Relaxed surfaces of MgZn4O5 (P3m1)

Miller indices refer to the conventional cell with roughly a = 3.2 Å, c = 25.9 Å. A slab's termination, or an adsorbate's site, needn't be the most stable one. Unless it was free, the lattice is the bulk crystal's, which may come from another functional.

A (10-10) slab (8 Mg, 40 O and 32 Zn atoms), relaxed in r2SCAN with the first 40 atoms held:
80
Lattice="3.2451 0 0 0 25.9006 0 0 0 23.6877" pbc="T T F"
O 1.623 3.177 9.97
Mg 1.623 5.155 9.97
O 1.623 8.322 9.97
Zn 1.623 10.305 9.97
O 1.623 13.515 9.97
Zn 1.623 15.498 9.97
O 1.623 18.708 9.97
Zn 1.623 20.691 9.97
O 1.623 23.916 9.97
Mg 1.623 25.896 9.97
O 0 0.568 10.907
Zn 0 2.543 10.907
O 0 5.73 10.907
Zn 0 7.707 10.907
O 0 10.918 10.907
Zn 0 12.901 10.907
O 0 16.112 10.907
Zn 0 18.094 10.907
O 0 21.304 10.907
Zn 0 23.284 10.907
O 0 3.177 12.781
Mg 0 5.155 12.781
O 0 8.322 12.781
Zn 0 10.305 12.781
O 0 13.515 12.781
Zn 0 15.498 12.781
O 0 18.708 12.781
Zn 0 20.691 12.781
O 0 23.916 12.781
Mg 0 25.896 12.781
O 1.623 0.568 13.717
Zn 1.623 2.543 13.717
O 1.623 5.73 13.717
Zn 1.623 7.707 13.717
O 1.623 10.918 13.717
Zn 1.623 12.901 13.717
O 1.623 16.112 13.717
Zn 1.623 18.094 13.717
O 1.623 21.304 13.717
Zn 1.623 23.284 13.717
O 0 3.148 7.149
O 0 8.245 7.168
O 0 13.485 7.198
O 0 18.721 7.197
O 0 23.974 7.19
Mg 0 5.014 7.313
Mg 0 25.838 7.324
Zn 0 10.078 7.454
Zn 0 15.313 7.469
Zn 0 20.551 7.474
Zn 1.623 2.581 8.026
Zn 1.623 7.686 8.042
Zn 1.623 12.895 8.019
Zn 1.623 18.123 8.011
Zn 1.623 23.359 7.996
O 1.623 0.598 8.078
O 1.623 5.701 8.058
O 1.623 10.898 8.053
O 1.623 16.13 8.067
O 1.623 21.358 8.078
O 1.623 3.215 15.611
O 1.623 8.378 15.603
O 1.623 13.544 15.611
O 1.623 18.723 15.617
O 1.623 23.924 15.621
Mg 1.623 5.172 15.67
Zn 1.623 10.345 15.681
Zn 1.623 15.522 15.674
Zn 1.623 20.702 15.669
Mg 1.623 25.89 15.665
Zn 0 2.402 16.237
Zn 0 12.75 16.241
Zn 0 17.923 16.238
Zn 0 23.103 16.224
Zn 0 7.587 16.251
O 0 0.588 16.459
O 0 5.772 16.466
O 0 10.928 16.511
O 0 16.098 16.506
O 0 21.282 16.5

A (11-20) slab (14 Mg, 70 O and 56 Zn atoms), relaxed in r2SCAN:
140
Lattice="5.6206 0 0 0 25.9006 0 0 0 24.0552" pbc="T T F"
O 5.585 3.192 7.139
O 5.594 8.318 7.145
O 1.864 0.621 7.181
Mg 0.091 5.074 7.222
O 1.863 5.745 7.175
O 1.903 10.931 7.17
O 5.594 13.54 7.169
O 1.909 16.142 7.171
O 5.595 18.746 7.17
O 1.902 21.364 7.177
O 5.588 23.983 7.166
Mg 0.09 25.862 7.224
Zn 1.668 2.453 7.42
Zn 1.688 7.578 7.398
Zn 0.213 10.154 7.399
Zn 1.662 12.766 7.406
Zn 0.218 15.374 7.406
Zn 1.664 17.976 7.408
Zn 0.219 20.58 7.407
Zn 1.637 23.198 7.427
Mg 2.825 0.006 8.736
Zn 4.667 2.561 8.736
Mg 2.829 5.157 8.741
O 4.701 5.732 8.748
Zn 4.664 7.705 8.742
Zn 2.852 10.318 8.745
Zn 4.655 12.911 8.742
Zn 2.851 15.512 8.742
Zn 4.652 18.117 8.742
Zn 2.849 20.724 8.739
Zn 4.659 23.322 8.73
O 4.693 0.59 8.755
O 2.806 3.198 8.797
O 2.807 8.34 8.784
O 4.713 10.928 8.783
O 2.797 13.528 8.786
O 4.706 16.134 8.788
O 2.797 18.739 8.787
O 4.706 21.338 8.788
O 2.796 23.939 8.797
Mg 0.008 0.01 10.394
O 1.891 0.578 10.396
Zn 1.87 2.545 10.43
O 5.618 3.185 10.394
Mg 0.015 5.163 10.395
O 1.896 5.741 10.395
Zn 1.875 7.712 10.424
O 5.617 8.326 10.392
Zn 0.023 10.311 10.426
O 1.896 10.927 10.399
Zn 1.864 12.914 10.427
O 5.611 13.525 10.396
Zn 0.02 15.513 10.425
O 1.894 16.124 10.396
Zn 1.865 18.113 10.424
O 5.61 18.722 10.396
Zn 0.015 20.711 10.423
O 1.891 21.316 10.399
Zn 1.861 23.297 10.43
O 5.61 23.931 10.397
Mg 2.821 0.008 12.028
O 4.698 0.582 12.028
Zn 4.696 2.554 12.028
O 2.82 3.193 12.028
Mg 2.826 5.166 12.028
O 4.704 5.74 12.028
Zn 4.696 7.714 12.028
O 2.822 8.338 12.028
Zn 2.823 10.322 12.028
O 4.698 10.934 12.028
Zn 4.687 12.923 12.028
O 2.813 13.534 12.028
Zn 2.818 15.524 12.028
O 4.693 16.13 12.028
Zn 4.688 18.12 12.028
O 2.813 18.725 12.028
Zn 2.817 20.714 12.028
O 4.69 21.324 12.028
Zn 4.689 23.31 12.028
O 2.813 23.933 12.028
Zn 1.87 2.545 13.626
Zn 1.875 7.712 13.631
Zn 0.023 10.311 13.63
Zn 1.864 12.914 13.628
Zn 0.02 15.513 13.63
Zn 1.865 18.113 13.631
Zn 0.015 20.711 13.632
Zn 1.861 23.297 13.625
Mg 0.008 0.01 13.661
O 1.891 0.578 13.659
O 5.618 3.185 13.661
Mg 0.015 5.163 13.66
O 1.896 5.741 13.661
O 5.617 8.326 13.663
O 1.896 10.927 13.657
O 5.611 13.525 13.659
O 1.894 16.124 13.659
O 5.61 18.722 13.659
O 1.891 21.316 13.656
O 5.61 23.931 13.658
Mg 2.825 0.006 15.319
O 4.693 0.59 15.3
Zn 4.667 2.561 15.32
O 2.806 3.198 15.258
Mg 2.829 5.157 15.315
O 4.701 5.732 15.307
Zn 4.664 7.705 15.313
O 2.807 8.34 15.271
Zn 2.852 10.318 15.31
O 4.713 10.928 15.272
Zn 4.655 12.911 15.313
O 2.797 13.528 15.269
Zn 2.851 15.512 15.313
O 4.706 16.134 15.267
Zn 4.652 18.117 15.313
O 2.797 18.739 15.268
Zn 2.849 20.724 15.316
O 4.706 21.338 15.267
Zn 4.659 23.322 15.325
O 2.796 23.939 15.259
Zn 1.668 2.453 16.636
Zn 1.662 12.766 16.649
Zn 0.218 15.374 16.649
Zn 1.664 17.976 16.647
Zn 0.219 20.58 16.648
Zn 1.637 23.198 16.628
Zn 1.688 7.578 16.657
Zn 0.213 10.154 16.656
Mg 0.091 5.074 16.834
Mg 0.09 25.862 16.831
O 1.864 0.621 16.875
O 5.585 3.192 16.916
O 1.863 5.745 16.88
O 5.594 8.318 16.911
O 1.903 10.931 16.885
O 5.594 13.54 16.886
O 1.909 16.142 16.884
O 5.595 18.746 16.885
O 1.902 21.364 16.878
O 5.588 23.983 16.889

A (10-11) slab (8 Mg, 40 O and 32 Zn atoms), relaxed in r2SCAN with the first 31 atoms held:
80
Lattice="3.2451 0 0 1.6225 26.0527 0 0 0 26.1451" pbc="T T F"
O 3.245 7.668 11.066
O 3.245 25.91 11.161
Zn 3.245 9.639 11.28
Zn 1.623 1.821 11.374
O 3.245 12.83 11.626
O 1.623 4.989 11.717
Zn 3.245 14.801 11.84
Zn 1.623 6.955 11.931
O 3.245 17.993 12.186
O 1.623 10.147 12.277
Zn 3.245 19.964 12.4
Zn 1.623 12.119 12.491
O 3.245 23.171 12.748
O 1.623 15.31 12.837
Mg 3.245 25.138 12.961
Zn 1.623 17.281 13.051
O 1.623 2.249 13.305
O 1.623 20.472 13.397
Mg 1.623 4.216 13.518
Zn 1.623 22.441 13.611
O 1.623 7.364 13.86
O 1.623 25.607 13.954
Zn 1.623 9.336 14.074
Zn 3.245 1.517 14.167
O 1.623 12.527 14.42
O 3.245 4.686 14.511
Zn 1.623 14.498 14.634
Zn 3.245 6.651 14.725
O 1.623 17.689 14.98
O 3.245 9.844 15.071
Zn 1.623 19.66 15.194
O 3.245 24.203 7.104
Mg 1.623 0.053 7.469
O 1.623 2.67 7.634
Zn 1.623 23.695 7.906
Mg 1.623 4.554 8.04
O 1.623 7.802 8.28
O 3.245 0.245 8.431
Zn 3.245 2.214 8.619
Zn 1.623 9.612 8.754
O 3.245 5.15 8.859
O 1.623 13.046 8.866
Zn 3.245 7.176 9.093
Zn 1.623 14.837 9.332
O 3.245 10.378 9.414
O 1.623 18.272 9.435
Zn 3.245 12.383 9.628
Zn 1.623 20.04 9.928
O 1.623 23.506 9.859
O 3.245 15.603 9.993
Zn 3.245 17.578 10.197
Mg 1.623 25.457 10.215
O 3.245 2.577 10.534
O 3.245 20.861 10.541
Mg 3.245 4.529 10.77
Zn 3.245 22.807 10.804
Zn 3.245 11.82 15.256
O 3.245 15.073 15.582
O 1.623 22.797 15.579
Mg 1.623 24.733 15.839
Zn 3.245 17.062 15.851
O 3.245 20.13 15.947
O 3.245 1.993 16.108
Mg 3.245 3.925 16.407
Zn 3.245 21.988 16.436
Zn 1.623 1.082 16.629
O 3.245 25.32 16.646
O 3.245 7.162 16.666
Zn 3.245 9.117 16.983
O 1.623 4.471 17.236
Zn 1.623 6.297 17.221
O 3.245 12.382 17.208
Zn 3.245 14.379 17.495
Zn 1.623 11.514 17.734
O 1.623 9.666 17.825
O 3.245 17.761 17.821
Zn 3.245 19.866 18.004
O 1.623 20.832 18.148
O 1.623 14.983 18.302
Zn 1.623 16.847 18.263

A (11-21) slab (14 Mg, 70 O and 56 Zn atoms), relaxed in r2SCAN with the first 52 atoms held:
140
Lattice="5.6206 0 0 2.8103 25.9514 0 0 0 25.5315" pbc="T T F"
Zn 5.621 15.265 10.723
O 1.874 15.877 10.762
Zn 7.494 17.856 10.886
O 5.621 18.468 10.924
Zn 5.621 20.447 11.048
O 7.494 21.059 11.086
Zn 7.494 23.036 11.21
O 5.621 23.667 11.25
O 4.684 0.263 11.409
Mg 5.621 25.642 11.373
Zn 4.684 2.233 11.533
O 2.81 2.866 11.572
Mg 2.81 4.841 11.696
O 4.684 5.414 11.732
Zn 4.684 7.387 11.856
O 2.81 8.002 11.894
Zn 2.81 9.981 12.018
O 4.684 10.593 12.056
Zn 4.684 12.572 12.18
O 2.81 13.184 12.219
Zn 2.81 15.163 12.343
O 4.684 15.776 12.381
Zn 4.684 17.755 12.505
O 2.81 18.367 12.543
Zn 2.81 20.346 12.667
O 4.684 20.958 12.706
Zn 4.684 22.934 12.83
O 2.81 23.565 12.869
O 1.874 0.162 13.029
Mg 2.81 25.541 12.993
Zn 1.874 2.132 13.152
O 5.621 2.765 13.192
Mg 5.621 4.74 13.315
O 1.874 5.313 13.351
Zn 1.874 7.286 13.475
O 5.621 7.9 13.513
Zn 5.621 9.879 13.637
O 1.874 10.491 13.676
Zn 1.874 12.47 13.8
O 5.621 13.083 13.838
Zn 5.621 15.062 13.962
O 1.874 15.674 14
Zn 7.494 17.653 14.124
O 5.621 18.266 14.163
Zn 5.621 20.244 14.287
O 7.494 20.856 14.325
Zn 7.494 22.833 14.449
O 5.621 23.464 14.488
O 4.684 0.06 14.648
Mg 5.621 25.439 14.612
Zn 4.684 2.031 14.771
O 2.81 2.663 14.811
O 1.999 11.009 7.07
O 5.681 13.314 7.401
Zn 5.87 10.871 7.482
Zn 1.927 12.871 7.522
O 1.876 16.002 7.503
Zn 5.811 15.204 7.712
O 5.607 18.662 7.675
Zn 7.28 17.852 7.85
O 7.517 21.275 7.858
Zn 5.83 20.495 8.034
O 5.593 23.885 8.012
O 4.671 0.473 8.191
Zn 7.271 23.104 8.221
Mg 5.707 25.763 8.205
O 2.778 3.049 8.315
Zn 4.481 2.289 8.539
Mg 2.899 4.917 8.534
O 4.666 5.611 8.524
O 2.784 8.188 8.638
Zn 2.778 10.068 8.652
O 4.632 10.791 8.802
Zn 4.469 7.412 8.876
Zn 4.668 12.807 9.025
O 2.86 13.457 9.039
Zn 2.836 15.452 9.102
O 4.718 15.96 9.1
Zn 4.681 17.982 9.23
O 2.801 18.531 9.267
Zn 2.824 20.554 9.395
O 4.686 21.149 9.452
Zn 4.676 23.157 9.556
O 2.811 23.76 9.623
Mg 2.816 25.738 9.724
O 1.878 0.355 9.761
Zn 1.871 2.327 9.889
O 5.627 2.966 9.94
Mg 5.634 4.92 10.053
O 1.881 5.519 10.076
Zn 1.873 7.48 10.208
O 5.625 8.133 10.251
Zn 5.639 10.065 10.447
O 1.883 10.701 10.354
Zn 1.889 12.647 10.606
O 5.651 13.287 10.614
Mg 2.817 4.611 14.932
O 4.686 5.205 14.952
Zn 4.648 7.128 15.116
O 2.773 7.783 15.17
Zn 2.843 9.719 15.304
O 4.694 10.402 15.298
O 2.804 13.022 15.447
Zn 4.649 12.37 15.47
Zn 2.842 14.995 15.634
O 4.696 15.617 15.613
Zn 4.657 17.601 15.797
O 2.8 18.21 15.776
O 4.692 20.816 15.935
Zn 2.839 20.203 15.959
Zn 4.658 22.823 16.134
O 2.8 23.443 16.099
O 1.895 0.006 16.292
Mg 2.813 25.456 16.308
O 5.619 2.506 16.4
Zn 1.894 2.014 16.502
O 1.834 5.069 16.487
Mg 5.64 4.455 16.563
Zn 5.838 9.554 16.632
O 5.568 7.709 16.807
Zn 1.659 12.177 16.779
Zn 1.86 7.004 16.866
O 1.89 10.339 16.87
Zn 5.832 14.786 16.957
O 5.594 12.941 17.054
Zn 7.283 17.396 17.124
O 1.899 15.545 17.227
Zn 5.828 20.008 17.282
O 5.595 18.15 17.393
Zn 7.273 22.62 17.424
O 7.518 20.757 17.548
O 5.596 23.363 17.731
Zn 4.421 1.905 17.831
Mg 5.716 25.26 17.789
O 4.647 0.026 17.891
O 2.75 2.691 18.083
Mg 2.841 4.669 18.189
O 4.791 4.901 18.183
Zn 4.525 6.762 18.173
O 2.697 6.758 18.537
